Relaxed crystal structures

LiBH4 (P63mc), relaxed in PBE:
{"group": "P6_3mc", "cell": {"a": 4.192, "c": 7.428}, "sites": [["Li", "2b", "1/3", "2/3", 0], ["B", "2b", "1/3", "2/3", 0.4204], ["H", "2b", "1/3", "2/3", 0.2563], ["H", "6c", 0.1748, 0.3496, 0.4761]]}

LiBeH3 (C2/c), relaxed in PBE:
{"group": "C2/c", "cell": {"a": 8.769, "b": 8.104, "c": 4.716, "beta": 110.15}, "sites": [["Li", "4e", 0, 0.8997, 0.25], ["Li", "4e", 0, 0.2857, 0.25], ["Be", "8f", 0.285, 0.0867, 0.268], ["H", "8f", 0.1133, 0.0947, 0.1621], ["H", "8f", 0.3646, 0.2403, 0.3417], ["H", "8f", 0.3526, 0.0058, 1.055]]}

Li2BeH4 (Fd-3m), relaxed in PBE:
{"group": "Fd-3m", "origin": 2, "cell": {"a": 7.454}, "sites": [["Be", "8a", 0.125, 0.125, 0.125], ["Li", "16d", 0.5, 0.5, 0.5], ["H", "32e", 0.2406, 0.2406, 0.2406]]}

Li2BeH4 (I-42d), relaxed in PBE:
{"group": "I-42d", "cell": {"a": 6.46, "c": 5.808}, "sites": [["Li", "8d", 0.2179, 0.25, 0.125], ["Be", "4b", 0, 0, 0.5], ["H", "16e", 0.3143, 0.529, 0.1345]]}

Be(BH4)H (I212121), relaxed in PBE:
{"group": "I2_12_12_1", "cell": {"a": 4.452, "b": 6.639, "c": 8.399}, "sites": [["Be", "4c", 0, 0.25, 0.1077], ["B", "4a", -0.065, 0, 0.25], ["H", "4b", 0.25, 0.2763, 0], ["H", "8d", 0.1077, 0.0214, 0.136], ["H", "8d", -0.2234, 0.1441, 0.2801]]}

LiBe(BH4)H2 (Cc), relaxed in PBE:
{"group": "Cc", "cell": {"a": 6.298, "b": 12.919, "c": 4.157, "beta": 92.27}, "sites": [["Li", "4a", 0.57, 0.2174, 0.92], ["Be", "4a", -0.0981, 0.0553, -0.0772], ["B", "4a", 0.1858, 0.1715, 0.9115], ["H", "4a", -0.0792, 0.0449, 0.2701], ["H", "4a", 0.7268, 0.1113, -0.1875], ["H", "4a", 0.1355, 0.0811, 0.8407], ["H", "4a", 0.038, 0.2294, 0.9573], ["H", "4a", 0.3077, 0.1661, 0.1455], ["H", "4a", 0.2781, 0.1997, 0.6737]]}

Li2Be5H12 (I-4), relaxed in PBE:
{"group": "I-4", "cell": {"a": 4.148, "c": 19.022}, "sites": [["Li", "2c", 0, 0.5, 0.25], ["Li", "2d", 0, 0.5, 0.75], ["Be", "2a", 0, 0, 0], ["Be", "4f", 0, 0.5, 0.921], ["Be", "4e", 0, 0, 0.6554], ["H", "8g", 0.2512, 0.1574, 0.0393], ["H", "8g", 0.6735, 0.258, 0.1159], ["H", "8g", 0.7146, 0.6814, 0.1981]]}

Li2Be5H12 (C2), relaxed in PBE:
{"group": "C2", "cell": {"a": 16.688, "b": 4.085, "c": 4.885, "beta": 106.34}, "sites": [["Li", "4c", 0.2392, 0.505, 0.2429], ["Be", "2a", 0, 0.4573, 0], ["Be", "4c", 0.1112, 0.7792, 0.7545], ["Be", "4c", 0.1105, 0.2877, 0.4532], ["H", "4c", 0.0492, 0.2162, 0.1907], ["H", "4c", 0.0491, 0.6852, 0.8894], ["H", "4c", 0.1043, 0.6351, 0.4828], ["H", "4c", 0.0912, 0.1227, 0.6877], ["H", "4c", 0.1941, 0.7574, 0.9331], ["H", "4c", 0.1918, 0.2113, 0.433]]}

LiB2H7 (C2), relaxed in PBE:
{"group": "C2", "cell": {"a": 5.875, "b": 6.449, "c": 5.754, "beta": 118.47}, "sites": [["Li", "2a", 0, 0, 0], ["B", "4c", 0.8662, 0.3017, 0.2913], ["H", "2b", 0, 0.4172, 0.5], ["H", "4c", 0.874, 0.4329, 0.1421], ["H", "4c", 0.9617, 0.14, 0.2766], ["H", "4c", 0.6547, 0.2773, 0.2763]]}

Be(BH4)H (Cc), relaxed in PBE:
{"group": "Cc", "cell": {"a": 8.236, "b": 7.511, "c": 4.515, "beta": 118.33}, "sites": [["Be", "4a", 0, 0.1013, 0], ["B", "4a", 0.2254, 0.2444, 0.1208], ["H", "4a", -0.0155, 0.9508, 0.7941], ["H", "4a", 0.2366, 0.0888, 0.2102], ["H", "4a", 0.0631, 0.2983, -0.0227], ["H", "4a", 0.2878, 0.263, 0.9307], ["H", "4a", 0.2897, 0.335, 0.3804]]}

Be(BH4)H (P21), relaxed in PBE:
{"group": "P2_1", "cell": {"a": 6.556, "b": 4.412, "c": 5.783, "beta": 105.11}, "sites": [["Be", "2a", 0.0723, 0, -0.0719], ["B", "2a", 0.2519, 0.1181, -0.257], ["H", "2a", -0.0365, 0.1811, 0.0595], ["H", "2a", -0.0507, 0.5844, 0.3254], ["H", "2a", 0.2907, 0.38, 0.7185], ["H", "2a", 0.302, 0.0587, -0.0319], ["H", "2a", 0.3314, 0.9303, 0.644]]}
